Relaxed point defects in SiGaTe (R-3m)

Each is one defect in a periodic cell, named by the atoms that it adds and removes. Nearby atoms may have rearranged, and its site needn't be the most stable one. Unless it was free, the lattice is the bulk crystal's, which may come from another functional.

One Ga vacancy (Ga15Si16Te16, charge +1), relaxed in r2SCAN+rVV10:
47
Lattice="1.9911 -10.346 0 -9.9554 -3.4487 0 0 -4.5982 -11.6235" pbc="T T T"
Si 0.007 -7.075 -11.523
Si -5.931 -17.351 -11.286
Si -4.026 -13.866 -11.29
Si 0.018 -13.864 -11.267
Si -5.962 -10.375 -11.342
Si -3.965 -6.942 -11.297
Si -7.929 -13.872 -11.235
Si -2.023 -10.429 -11.216
Ga -0.006 -7.068 -9.084
Ga -4.01 -13.862 -8.861
Ga -0.007 -13.845 -8.869
Ga -5.982 -10.394 -8.918
Ga -7.929 -7.001 -8.878
Ga -3.971 -6.958 -8.88
Ga -7.976 -13.839 -8.843
Ga -1.998 -10.405 -8.821
Te 0.005 -4.767 -7.731
Te -5.995 -15.047 -7.584
Te -4.015 -11.556 -7.589
Te 0.009 -11.56 -7.556
Te -7.984 -11.52 -7.628
Te -5.943 -8.122 -7.568
Te -1.953 -8.084 -7.6
Te -3.992 -4.655 -7.598
Te -8.031 -6.821 -4.169
Te -3.908 -13.684 -4.078
Te -1.952 -3.321 -4.143
Te -8.046 -13.586 -4.023
Te -6.021 -10.266 -4.031
Te -1.952 -10.113 -4.019
Te -3.972 -6.806 -4.044
Te 0.01 -6.069 -2.955
Ga -7.975 -4.535 -2.901
Ga -0.029 -11.47 -2.82
Ga -3.968 -11.386 -2.797
Ga -6.066 -7.929 -2.821
Ga -3.864 -4.481 -2.812
Ga -7.979 -11.354 -2.619
Ga -2.033 -7.871 -2.626
Si -0.004 -4.889 -0.488
Si -7.96 -4.668 -0.467
Si -3.974 -11.55 -0.376
Si -5.986 -8.075 -0.388
Si -3.956 -4.634 -0.393
Si -1.982 -1.202 -0.418
Si -7.907 -11.568 -0.241
Si -2.016 -8.115 -0.243

One Ga vacancy (Ga15Si16Te16, charge -1), relaxed in r2SCAN+rVV10:
47
Lattice="1.9911 -10.346 0 -9.9554 -3.4487 0 0 -4.5982 -11.6235" pbc="T T T"
Si 0.009 -7.087 -11.548
Si 0.008 -13.867 -11.259
Si -5.971 -10.388 -11.324
Si -2.034 -10.44 -11.255
Si -3.972 -6.948 -11.305
Si -5.916 -17.349 -11.242
Si -7.925 -13.878 -11.244
Si -4.039 -13.881 -11.22
Ga 0 -7.078 -9.11
Ga -0.02 -13.875 -8.873
Ga -7.965 -13.847 -8.856
Ga -5.973 -10.378 -8.922
Ga -2.005 -10.401 -8.867
Ga -7.911 -6.975 -8.854
Ga -3.994 -6.953 -8.904
Ga -4.045 -13.882 -8.827
Te 0.014 -4.781 -7.729
Te -0.004 -11.563 -7.58
Te -7.981 -11.52 -7.63
Te -4.004 -11.549 -7.584
Te -1.955 -8.082 -7.63
Te -3.998 -4.672 -7.566
Te -6.018 -15.036 -7.514
Te -5.931 -8.124 -7.537
Te -3.934 -13.633 -4.093
Te -7.982 -6.76 -4.088
Te -1.943 -3.352 -4.108
Te -8.04 -13.591 -4.023
Te -6.03 -10.25 -4.033
Te -1.956 -10.105 -4.041
Te -3.947 -6.808 -4.044
Te -0.002 -6.137 -2.973
Ga -7.931 -4.484 -2.879
Ga -0.029 -11.48 -2.84
Ga -3.957 -11.35 -2.792
Ga -6.04 -7.893 -2.814
Ga -3.897 -4.458 -2.841
Ga -7.964 -11.36 -2.609
Ga -2.016 -7.87 -2.61
Si -0.004 -4.911 -0.517
Si -7.956 -4.656 -0.473
Si -3.98 -11.541 -0.39
Si -5.975 -8.089 -0.404
Si -3.979 -4.638 -0.431
Si -1.989 -1.206 -0.439
Si -2.053 -8.144 -0.263
Si -7.898 -11.584 -0.247

One Ga vacancy (Ga15Si16Te16, charge -2, atomic moments summing to 0.5 μB), loosely relaxed in r2SCAN+rVV10:
47
Lattice="1.9911 -10.346 0 -9.9554 -3.4487 0 0 -4.5982 -11.6235" pbc="T T T"
Si 0.013 -7.015 -11.406
Si -7.978 -13.825 -11.316
Si 0.005 -13.837 -11.261
Si -5.975 -10.367 -11.309
Si -1.976 -10.382 -11.33
Si -3.965 -6.927 -11.296
Si -5.936 -17.299 -11.219
Si -4.016 -13.843 -11.23
Ga 0.009 -6.936 -9.001
Ga -7.976 -13.81 -8.926
Ga 0.003 -13.843 -8.869
Ga -5.976 -10.366 -8.911
Ga -1.976 -10.35 -8.941
Ga -3.987 -6.933 -8.896
Ga -4.022 -13.85 -8.845
Ga -7.937 -6.93 -8.826
Te -7.974 -11.512 -7.613
Te -3.968 -11.513 -7.613
Te -0.002 -11.515 -7.609
Te -1.955 -8.062 -7.616
Te 0.014 -4.662 -7.581
Te -3.986 -4.647 -7.568
Te -6.011 -14.97 -7.534
Te -5.939 -8.098 -7.538
Te -3.973 -13.711 -4.065
Te -1.977 -10.242 -4.054
Te -8.016 -13.705 -4.038
Te -6.016 -10.298 -4.016
Te -3.96 -6.861 -4.032
Te -8.024 -6.845 -4.01
Te -1.934 -3.435 -4.048
Te -0.016 -6.404 -3.247
Ga -0.016 -11.542 -2.808
Ga -3.974 -11.423 -2.77
Ga -6.034 -7.939 -2.798
Ga -7.952 -4.57 -2.815
Ga -3.917 -4.512 -2.82
Ga -7.992 -11.458 -2.674
Ga -1.987 -7.992 -2.681
Si 0.002 -4.747 -0.631
Si -3.98 -11.521 -0.363
Si -5.976 -8.073 -0.392
Si -7.972 -4.618 -0.405
Si -3.98 -4.625 -0.415
Si -1.972 -1.179 -0.402
Si -7.917 -11.55 -0.293
Si -2.034 -8.105 -0.306

One Si vacancy (Ga16Si15Te16, charge -2), relaxed in r2SCAN+rVV10:
47
Lattice="1.9911 -10.346 0 -9.9554 -3.4487 0 0 -4.5982 -11.6235" pbc="T T T"
Si 0.005 -7.025 -11.597
Si -5.982 -10.38 -11.367
Si -3.967 -6.936 -11.352
Si -5.908 -17.333 -11.283
Si -7.895 -13.874 -11.316
Si -4.014 -13.874 -11.269
Si 0.004 -13.833 -11.325
Si -2.068 -10.434 -11.326
Ga -0.004 -7.027 -9.174
Ga -5.976 -10.387 -8.963
Ga -3.99 -6.935 -8.951
Ga -7.94 -13.853 -8.935
Ga -4.043 -13.884 -8.874
Ga -0.01 -13.86 -8.94
Ga -2.025 -10.415 -8.949
Ga -7.921 -6.959 -8.893
Te -7.996 -11.523 -7.692
Te 0.001 -11.55 -7.653
Te -1.953 -8.086 -7.702
Te 0.008 -4.751 -7.745
Te -4.009 -11.556 -7.615
Te -5.93 -8.117 -7.593
Te -3.983 -4.654 -7.614
Te -6.009 -15.031 -7.539
Te -8.031 -13.623 -4.071
Te -3.956 -13.647 -4.134
Te -6.029 -10.264 -4.072
Te -1.971 -10.139 -4.103
Te -7.992 -6.784 -4.086
Te -3.954 -6.828 -4.083
Te -1.949 -3.37 -4.132
Te -0.005 -6.24 -3.144
Ga -0.033 -11.489 -2.878
Ga -7.938 -4.501 -2.89
Ga -3.914 -4.473 -2.88
Ga -3.965 -11.362 -2.834
Ga -6.031 -7.912 -2.84
Ga -7.99 -11.382 -2.678
Ga -1.991 -7.905 -2.682
Ga -0.006 -4.87 -0.579
Si -7.963 -4.625 -0.482
Si -4 -4.636 -0.469
Si -1.984 -1.168 -0.475
Si -3.973 -11.534 -0.427
Si -5.951 -8.093 -0.431
Si -7.879 -11.572 -0.307
Si -2.062 -8.127 -0.321

One Si vacancy (Ga16Si15Te16, charge -4), loosely relaxed in r2SCAN+rVV10:
47
Lattice="1.9911 -10.346 0 -9.9554 -3.4487 0 0 -4.5982 -11.6235" pbc="T T T"
Si -8.013 -13.761 -11.368
Si -1.938 -10.312 -11.433
Si -0.005 -6.955 -11.422
Si -5.969 -17.243 -11.293
Si -3.972 -13.797 -11.289
Si 0.002 -13.773 -11.315
Si -5.991 -10.358 -11.321
Si -3.968 -6.908 -11.334
Ga -2.014 -10.389 -9.061
Ga -7.881 -13.868 -8.994
Ga -0.001 -6.886 -9.045
Ga -4.007 -13.849 -8.885
Ga 0.042 -13.817 -8.924
Ga -5.969 -10.4 -8.934
Ga -7.965 -6.893 -8.89
Ga -3.975 -6.927 -8.941
Te -7.991 -11.533 -7.694
Te -0.001 -11.49 -7.7
Te -1.96 -8.094 -7.707
Te -4.011 -11.563 -7.588
Te -5.955 -8.09 -7.622
Te -3.948 -4.634 -7.62
Te 0.029 -4.583 -7.566
Te -5.9 -15.018 -7.484
Te -1.93 -3.464 -4.052
Te -7.978 -13.777 -4.016
Te -4.023 -13.758 -4.032
Te -6.002 -10.301 -4.015
Te -2.027 -10.298 -4.047
Te -8.061 -6.909 -3.969
Te -3.976 -6.861 -4.025
Te -0.025 -6.78 -4.001
Ga -0.03 -11.564 -2.802
Ga -3.991 -11.462 -2.766
Ga -8.065 -11.439 -2.775
Ga -1.929 -7.984 -2.77
Ga -6.039 -7.949 -2.767
Ga -7.972 -4.646 -2.762
Ga -3.917 -4.51 -2.801
Ga 0.032 -4.586 -0.98
Si -7.942 -11.467 -0.378
Si -3.987 -11.488 -0.366
Si -5.976 -8.078 -0.372
Si -2.008 -8.025 -0.37
Si -7.992 -4.586 -0.363
Si -3.995 -4.627 -0.401
Si -1.975 -1.121 -0.402

One Si vacancy (Ga16Si15Te16, charge -1, atomic moments summing to 0.6 μB), loosely relaxed in r2SCAN+rVV10:
47
Lattice="1.9911 -10.346 0 -9.9554 -3.4487 0 0 -4.5982 -11.6235" pbc="T T T"
Si -0.01 -7.017 -11.585
Si -5.987 -10.376 -11.369
Si -5.914 -17.337 -11.311
Si -7.902 -13.876 -11.307
Si -4.01 -13.867 -11.3
Si 0.007 -13.825 -11.32
Si -2.065 -10.426 -11.309
Si -3.967 -6.928 -11.348
Ga -0.011 -7.028 -9.162
Ga -5.98 -10.387 -8.957
Ga -4.019 -13.87 -8.891
Ga -7.951 -13.848 -8.926
Ga -0.006 -13.846 -8.932
Ga -2.021 -10.408 -8.93
Ga -7.924 -6.978 -8.917
Ga -3.983 -6.933 -8.943
Te 0.009 -4.748 -7.751
Te -7.996 -11.519 -7.689
Te -1.959 -8.083 -7.685
Te -5.992 -15.04 -7.581
Te -4.011 -11.556 -7.619
Te -0.003 -11.545 -7.638
Te -5.935 -8.111 -7.599
Te -3.98 -4.649 -7.619
Te -8.003 -6.811 -4.16
Te -3.929 -13.693 -4.128
Te -8.038 -13.624 -4.09
Te -6.016 -10.278 -4.082
Te -1.973 -10.142 -4.105
Te -3.97 -6.812 -4.085
Te -1.936 -3.359 -4.14
Te 0.022 -6.21 -3.134
Ga -0.042 -11.476 -2.87
Ga -7.971 -4.517 -2.896
Ga -3.966 -11.391 -2.834
Ga -6.038 -7.946 -2.836
Ga -3.883 -4.484 -2.841
Ga -7.983 -11.392 -2.68
Ga -2.002 -7.903 -2.692
Ga -0.009 -4.858 -0.554
Si -7.973 -4.638 -0.481
Si -1.989 -1.156 -0.468
Si -3.973 -11.536 -0.427
Si -5.964 -8.087 -0.419
Si -3.996 -4.632 -0.435
Si -7.884 -11.567 -0.305
Si -2.045 -8.108 -0.314

One Te vacancy (Ga16Si16Te15, charge +2), relaxed in r2SCAN+rVV10:
47
Lattice="1.9911 -10.346 0 -9.9554 -3.4487 0 0 -4.5982 -11.6235" pbc="T T T"
Si 0.02 -13.807 -11.365
Si -5.984 -17.261 -11.343
Si -7.95 -13.783 -11.252
Si -5.957 -10.357 -11.259
Si -3.99 -6.911 -11.262
Si -0.001 -6.848 -11.331
Si -3.984 -13.801 -11.235
Si -1.996 -10.342 -11.23
Ga -0.321 -13.652 -9.019
Ga -0.017 -7.245 -8.987
Ga -7.655 -6.754 -8.998
Ga -7.967 -13.843 -8.86
Ga -5.98 -10.385 -8.866
Ga -3.981 -6.923 -8.863
Ga -3.993 -13.811 -8.825
Ga -2.026 -10.384 -8.823
Te -6.006 -15.019 -7.497
Te 0.028 -11.571 -7.522
Te -7.988 -11.5 -7.527
Te -3.998 -11.528 -7.503
Te -6.005 -8.091 -7.52
Te -1.983 -8.039 -7.498
Te -3.933 -4.645 -7.51
Te -7.96 -13.769 -4.052
Te -5.972 -10.315 -4.052
Te -1.998 -10.307 -4.053
Te -1.976 -3.446 -4.052
Te -3.969 -13.768 -4.047
Te -7.976 -6.894 -4.039
Te -3.989 -6.871 -4.045
Te -0.008 -6.852 -4.008
Ga -7.951 -11.47 -2.774
Ga -3.976 -11.469 -2.773
Ga 0.002 -11.485 -2.799
Ga -5.964 -8.027 -2.753
Ga -2 -8.021 -2.755
Ga -7.949 -4.586 -2.787
Ga -3.967 -4.578 -2.754
Ga 0.005 -4.56 -2.72
Si -7.956 -11.468 -0.376
Si -3.972 -11.486 -0.363
Si -5.964 -8.048 -0.352
Si -7.933 -4.612 -0.386
Si -3.978 -4.601 -0.354
Si -2.018 -1.16 -0.396
Si -2.012 -8.033 -0.348
Si -0.001 -4.595 -0.312

One Te vacancy (Ga16Si16Te15, charge -2), loosely relaxed in r2SCAN+rVV10:
47
Lattice="1.9911 -10.346 0 -9.9554 -3.4487 0 0 -4.5982 -11.6235" pbc="T T T"
Si -5.969 -17.255 -11.257
Si -4.003 -13.792 -11.259
Si -0.043 -13.793 -11.257
Si -5.991 -10.328 -11.263
Si -3.984 -6.883 -11.265
Si -7.982 -13.788 -11.22
Si -2 -10.324 -11.222
Si -0.01 -6.755 -11.169
Ga 0.223 -14.273 -8.862
Ga -4.038 -13.942 -8.859
Ga -5.977 -10.446 -8.853
Ga -8.094 -7.459 -8.869
Ga -3.94 -6.978 -8.857
Ga 0.029 -5.841 -8.872
Ga -7.971 -13.832 -8.812
Ga -1.915 -10.37 -8.812
Te -6.046 -15.24 -7.666
Te 0.049 -11.734 -7.669
Te -1.794 -7.921 -7.683
Te -3.968 -11.589 -7.597
Te -8.022 -11.481 -7.623
Te -5.875 -8.166 -7.553
Te -4.028 -4.679 -7.596
Te -3.967 -13.756 -4.092
Te -7.974 -13.75 -4.09
Te -2.005 -10.285 -4.101
Te -7.993 -6.898 -4.079
Te -4.013 -6.865 -4.076
Te -1.972 -3.443 -4.077
Te -5.985 -10.32 -4.049
Te -0.017 -6.816 -3.968
Ga -3.97 -11.461 -2.759
Ga -0.018 -11.468 -2.799
Ga -7.954 -4.577 -2.812
Ga -3.974 -4.573 -2.762
Ga -7.966 -11.477 -2.719
Ga -5.986 -8.019 -2.748
Ga -2.027 -8.015 -2.739
Ga -0.002 -4.506 -2.644
Si -3.994 -11.488 -0.363
Si -7.976 -4.575 -0.431
Si -3.99 -4.583 -0.359
Si -2.009 -1.119 -0.417
Si -7.989 -11.497 -0.336
Si -5.998 -8.033 -0.349
Si -2.01 -8.024 -0.346
Si -0.01 -4.502 -0.234

One Te vacancy (Ga16Si16Te15, charge -1, atomic moments summing to 0.5 μB), relaxed in r2SCAN+rVV10:
47
Lattice="1.9911 -10.346 0 -9.9554 -3.4487 0 0 -4.5982 -11.6235" pbc="T T T"
Si -5.976 -17.277 -11.271
Si -0.001 -13.823 -11.271
Si -5.984 -10.338 -11.28
Si -3.981 -6.893 -11.274
Si -7.97 -13.792 -11.243
Si -3.989 -13.809 -11.238
Si -1.988 -10.338 -11.228
Si 0.001 -6.791 -11.213
Ga 0.247 -14.186 -8.869
Ga -5.992 -10.395 -8.876
Ga -8.186 -7.313 -8.874
Ga -3.988 -6.95 -8.869
Ga 0.018 -6.036 -8.875
Ga -3.995 -13.92 -8.837
Ga -8.004 -13.784 -8.844
Ga -1.92 -10.361 -8.825
Te -8.07 -11.396 -7.654
Te -1.848 -7.896 -7.671
Te -6.068 -15.162 -7.645
Te 0.059 -11.704 -7.639
Te -3.987 -11.551 -7.597
Te -5.976 -8.113 -7.571
Te -3.953 -4.67 -7.565
Te -7.972 -13.76 -4.088
Te -3.956 -13.769 -4.087
Te -2.013 -10.299 -4.08
Te -7.985 -6.911 -4.066
Te -1.97 -3.454 -4.07
Te -5.984 -10.334 -4.047
Te -3.982 -6.889 -4.037
Te -0.011 -6.831 -3.954
Ga -3.979 -11.485 -2.754
Ga -0.015 -11.48 -2.811
Ga -7.949 -4.585 -2.821
Ga -3.967 -4.582 -2.754
Ga -7.959 -11.488 -2.729
Ga -5.974 -8.039 -2.745
Ga -1.999 -8.037 -2.705
Ga 0.004 -4.522 -2.653
Si -7.968 -4.592 -0.439
Si -3.981 -4.596 -0.351
Si -2 -1.147 -0.428
Si -7.967 -11.501 -0.343
Si -3.994 -11.502 -0.349
Si -5.977 -8.047 -0.345
Si -1.997 -8.046 -0.31
Si -0.002 -4.528 -0.25

One interstitial Ga atom (Ga17Si16Te16, charge -3), relaxed in r2SCAN+rVV10:
49
Lattice="1.9911 -10.346 0 -9.9554 -3.4487 0 0 -4.5982 -11.6235" pbc="T T T"
Si -4.027 -13.712 -11.619
Si -5.981 -17.281 -11.264
Si -7.951 -13.773 -11.291
Si -5.96 -10.305 -11.309
Si 0.017 -6.875 -11.263
Si 0.018 -13.77 -11.225
Si -1.926 -10.25 -11.245
Si -3.954 -6.836 -11.231
Ga -4 -15.194 -9.473
Ga -2.738 -13.114 -9.441
Ga -7.884 -13.835 -8.895
Ga -5.897 -10.377 -8.909
Ga -0.011 -6.864 -8.863
Ga -0.234 -13.793 -8.801
Ga -1.955 -10.282 -8.836
Ga -7.958 -6.91 -8.849
Ga -4.079 -6.666 -8.798
Te -5.938 -14.935 -7.551
Te -7.922 -11.502 -7.645
Te -3.94 -11.511 -7.582
Te 0.056 -11.452 -7.57
Te -5.953 -8.094 -7.571
Te -1.973 -7.998 -7.585
Te -0.001 -4.589 -7.597
Te -3.726 -4.745 -6.994
Te -7.985 -6.808 -4.172
Te -3.985 -13.772 -4.052
Te -5.939 -10.304 -4.065
Te 0.033 -6.809 -4.08
Te -7.95 -13.724 -4.048
Te -1.97 -10.295 -4.001
Te -3.927 -6.855 -4.008
Te -1.963 -3.377 -4.032
Ga -6.006 -7.973 -2.819
Ga -7.952 -4.571 -2.757
Ga 0.06 -4.524 -2.763
Ga -3.961 -11.461 -2.689
Ga -7.949 -11.419 -2.747
Ga 0.033 -11.433 -2.717
Ga -1.937 -7.99 -2.66
Ga -3.958 -4.529 -2.733
Si -6.037 -7.97 -0.457
Si -7.956 -11.495 -0.35
Si -7.996 -4.586 -0.365
Si 0.02 -4.53 -0.362
Si -4.023 -11.494 -0.284
Si -3.942 -4.528 -0.334
Si -1.976 -1.1 -0.34
Si -1.967 -7.943 -0.245

One interstitial Ga atom (Ga17Si16Te16, charge -2, atomic moments summing to 0.3 μB), loosely relaxed in r2SCAN+rVV10:
49
Lattice="1.9911 -10.346 0 -9.9554 -3.4487 0 0 -4.5982 -11.6235" pbc="T T T"
Si -3.976 -13.75 -11.422
Si -7.934 -13.777 -11.292
Si 0.016 -13.767 -11.273
Si -5.941 -10.315 -11.287
Si -3.956 -6.851 -11.267
Si 0.026 -6.872 -11.291
Si -5.956 -17.236 -11.242
Si -1.954 -10.294 -11.238
Ga -4.046 -15.296 -9.342
Ga -2.67 -12.99 -9.331
Ga -7.88 -13.821 -8.891
Ga -0.117 -13.743 -8.851
Ga -5.908 -10.385 -8.883
Ga 0 -6.87 -8.895
Ga -1.976 -10.28 -8.81
Ga -7.974 -6.898 -8.81
Ga -4.065 -6.797 -8.841
Te -7.94 -11.497 -7.631
Te 0.063 -11.437 -7.552
Te -1.967 -7.967 -7.577
Te -0.03 -4.606 -7.588
Te -5.999 -14.933 -7.464
Te -3.968 -11.45 -7.483
Te -5.97 -8.109 -7.536
Te -3.926 -4.631 -7.252
Te -3.969 -13.756 -4.07
Te -5.951 -10.296 -4.096
Te -1.965 -10.292 -4.056
Te -7.977 -6.827 -4.089
Te -3.951 -6.834 -4.079
Te 0.035 -6.832 -4.082
Te -7.945 -13.733 -4.043
Te -1.962 -3.384 -4.035
Ga -7.933 -11.424 -2.751
Ga -3.966 -11.448 -2.757
Ga -5.966 -7.989 -2.805
Ga -1.964 -7.977 -2.751
Ga -3.955 -4.541 -2.751
Ga 0.024 -11.427 -2.741
Ga 0.037 -4.557 -2.742
Ga -7.933 -4.547 -2.744
Si -7.944 -11.479 -0.354
Si -3.994 -11.486 -0.352
Si -5.984 -7.994 -0.415
Si -1.977 -1.109 -0.356
Si -1.968 -7.971 -0.34
Si -7.958 -4.565 -0.343
Si -3.952 -4.553 -0.349
Si 0.017 -4.558 -0.341

One interstitial Si atom (Ga16Si17Te16, charge +4), relaxed in r2SCAN+rVV10:
49
Lattice="1.9911 -10.346 0 -9.9554 -3.4487 0 0 -4.5982 -11.6235" pbc="T T T"
Si -3.966 -13.782 -11.513
Si -5.985 -17.228 -11.285
Si -7.947 -13.806 -11.292
Si -0.01 -13.808 -11.292
Si -5.961 -10.372 -11.278
Si -1.977 -10.375 -11.275
Si -3.975 -6.88 -11.278
Si -0.024 -6.91 -11.224
Ga -3.953 -13.826 -9.191
Ga -8.045 -13.706 -8.875
Ga 0.093 -13.718 -8.886
Ga -6.122 -10.382 -8.854
Ga -1.852 -10.321 -8.854
Ga -7.976 -7.091 -8.87
Ga -4.044 -7.066 -8.872
Ga -0.075 -6.909 -8.822
Te -5.91 -14.945 -7.749
Te -3.978 -11.596 -7.704
Te -4.032 -4.599 -7.664
Te -8.033 -11.499 -7.497
Te 0.05 -11.506 -7.496
Te -5.994 -8.129 -7.497
Te -2.035 -8.083 -7.5
Te -0.032 -4.614 -7.504
Si -4.016 -13.824 -6.242
Te -5.977 -10.318 -4.086
Te -1.969 -10.343 -4.106
Te -7.993 -6.853 -4.071
Te -3.959 -6.883 -4.083
Te 0.049 -6.857 -4.102
Te -7.958 -13.763 -4.045
Te -1.973 -3.434 -4.045
Te -3.962 -13.818 -3.612
Ga -7.954 -11.462 -2.762
Ga -0.005 -11.48 -2.759
Ga -5.984 -7.991 -2.822
Ga -1.915 -8.029 -2.846
Ga 0.02 -4.606 -2.754
Ga -3.971 -11.299 -2.745
Ga -8.137 -4.671 -2.655
Ga -3.778 -4.701 -2.669
Si -3.98 -11.519 -0.364
Si -5.996 -8.041 -0.424
Si -1.946 -8.04 -0.444
Si -1.983 -1.15 -0.352
Si -7.977 -11.497 -0.344
Si -7.98 -4.609 -0.251
Si -3.971 -4.603 -0.261
Si 0.006 -4.599 -0.328

One interstitial Si atom (Ga16Si17Te16, charge -2), loosely relaxed in r2SCAN+rVV10:
49
Lattice="1.9911 -10.346 0 -9.9554 -3.4487 0 0 -4.5982 -11.6235" pbc="T T T"
Si -3.977 -6.959 -11.46
Si -7.965 -13.784 -11.36
Si -4.039 -13.699 -11.403
Si -5.969 -10.35 -11.364
Si -5.964 -17.205 -11.3
Si 0.107 -13.774 -11.311
Si -1.97 -10.327 -11.301
Si -0.012 -6.883 -11.259
Ga -3.909 -13.748 -9.053
Ga -3.928 -6.851 -9.101
Ga -7.922 -13.854 -8.964
Ga -5.929 -10.33 -8.961
Ga 0.092 -13.797 -8.937
Ga -1.968 -10.3 -8.899
Ga -7.93 -6.862 -8.891
Ga -0.014 -6.881 -8.868
Si -1.915 -14.921 -8.561
Te -5.892 -14.88 -7.663
Te -7.923 -11.515 -7.697
Te -5.874 -8.016 -7.708
Te -3.939 -11.508 -7.648
Te 0.026 -11.498 -7.642
Te -2.023 -7.996 -7.613
Te 0.06 -4.583 -7.569
Te -4.663 -4.865 -6.271
Te -5.98 -10.297 -4.207
Te -7.99 -6.787 -4.178
Te -7.99 -13.771 -4.127
Te -0.012 -6.843 -4.064
Te -2.017 -3.431 -4.136
Te -1.988 -10.323 -4.046
Te -3.911 -7.01 -4.01
Te -4.084 -13.669 -3.833
Ga -7.924 -11.451 -2.869
Ga -6.051 -8.023 -2.878
Ga 0.015 -11.498 -2.792
Ga -3.98 -4.646 -2.843
Ga 0.006 -4.51 -2.815
Ga -4.036 -11.325 -2.71
Ga -1.934 -8.062 -2.664
Ga -8.06 -4.567 -2.721
Si -7.926 -11.465 -0.489
Si -6.028 -8.012 -0.521
Si -3.969 -4.648 -0.486
Si -3.975 -11.429 -0.358
Si 0.007 -4.564 -0.413
Si -1.981 -1.132 -0.405
Si -1.934 -8.043 -0.304
Si -7.991 -4.578 -0.347

One interstitial Si atom (Ga16Si17Te16, charge -4), loosely relaxed in r2SCAN+rVV10:
49
Lattice="1.9911 -10.346 0 -9.9554 -3.4487 0 0 -4.5982 -11.6235" pbc="T T T"
Si -5.916 -12.657 -11.452
Si -5.855 -17.17 -11.27
Si 0.162 -13.808 -11.26
Si -1.966 -10.429 -11.256
Si 0.062 -6.913 -11.293
Si -7.967 -13.834 -11.213
Si -5.925 -10.296 -11.21
Si -3.909 -6.927 -11.235
Si -2.749 -14.437 -10.038
Ga -4.791 -13.38 -9.321
Ga -0.286 -13.885 -8.874
Ga -2.055 -10.383 -8.857
Ga -8.002 -6.854 -8.86
Ga -0.036 -6.907 -8.891
Ga -8.05 -13.915 -8.812
Ga -5.971 -10.268 -8.807
Ga -4.032 -6.749 -8.815
Te -7.991 -11.528 -7.619
Te -2.005 -8.071 -7.591
Te -0.046 -4.608 -7.617
Te -6.047 -14.96 -7.471
Te -0.12 -11.577 -7.518
Te -4.023 -11.467 -7.508
Te -6.016 -7.979 -7.52
Te -3.97 -4.717 -7.158
Te -7.941 -6.852 -4.161
Te -3.914 -13.85 -4.099
Te -5.855 -10.347 -4.089
Te -3.82 -6.881 -4.141
Te 0.119 -6.866 -4.12
Te -7.902 -13.754 -4.016
Te -1.913 -10.344 -4.037
Te -1.918 -3.42 -4.022
Ga -7.847 -11.399 -2.799
Ga -3.916 -4.656 -2.788
Ga -7.877 -4.624 -2.775
Ga 0.116 -4.599 -2.793
Ga -3.902 -11.543 -2.697
Ga 0.065 -11.467 -2.732
Ga -5.894 -7.992 -2.551
Ga -1.928 -8.023 -2.613
Si -4.03 -9.072 -0.898
Si -7.841 -11.481 -0.406
Si -3.915 -4.653 -0.379
Si -7.896 -4.553 -0.357
Si 0.026 -4.644 -0.371
Si -1.927 -1.152 -0.344
Si -3.823 -11.391 -0.249
Si -1.937 -8.185 -0.118

One interstitial Si atom (Ga16Si17Te16, charge +1, atomic moments summing to 0.4 μB), relaxed in r2SCAN+rVV10:
49
Lattice="1.9911 -10.346 0 -9.9554 -3.4487 0 0 -4.5982 -11.6235" pbc="T T T"
Si -5.972 -17.245 -11.265
Si -7.955 -13.8 -11.278
Si -3.984 -13.8 -11.274
Si 0.009 -13.796 -11.263
Si -1.991 -10.355 -11.283
Si -5.975 -10.346 -11.29
Si -3.981 -6.88 -11.274
Si 0.002 -6.9 -11.262
Ga -7.903 -13.782 -8.881
Ga -4.01 -13.832 -8.873
Ga 0.024 -13.829 -8.863
Ga -1.995 -10.377 -8.881
Ga -6.041 -10.328 -8.902
Ga -4.002 -6.979 -8.874
Ga -7.982 -6.915 -8.869
Ga -0.017 -6.92 -8.869
Te -7.966 -11.513 -7.572
Te -4.003 -11.517 -7.586
Te 0.012 -11.522 -7.56
Te -5.986 -8.072 -7.565
Te -2.006 -8.082 -7.577
Te 0.014 -4.634 -7.554
Te -5.97 -14.977 -7.542
Te -3.982 -4.602 -7.541
Si -1.987 -12.646 -5.814
Te -7.969 -13.762 -4.086
Te -3.986 -13.77 -4.068
Te -5.984 -10.309 -4.072
Te -1.988 -10.341 -4.085
Te -7.963 -6.875 -4.053
Te -3.967 -6.865 -4.054
Te 0.02 -6.878 -4.063
Te -1.964 -3.425 -4.041
Ga -7.941 -11.48 -2.754
Ga -4.004 -11.461 -2.765
Ga 0.03 -11.456 -2.753
Ga -5.956 -8.022 -2.761
Ga -1.97 -7.963 -2.756
Ga -8.022 -4.603 -2.747
Ga -3.971 -4.572 -2.747
Ga 0.071 -4.62 -2.726
Si -7.96 -11.495 -0.358
Si -3.988 -11.494 -0.365
Si -1.989 -8.065 -0.355
Si -5.971 -8.044 -0.368
Si -1.985 -1.144 -0.353
Si -7.969 -4.592 -0.35
Si -3.977 -4.591 -0.345
Si 0.006 -4.598 -0.338
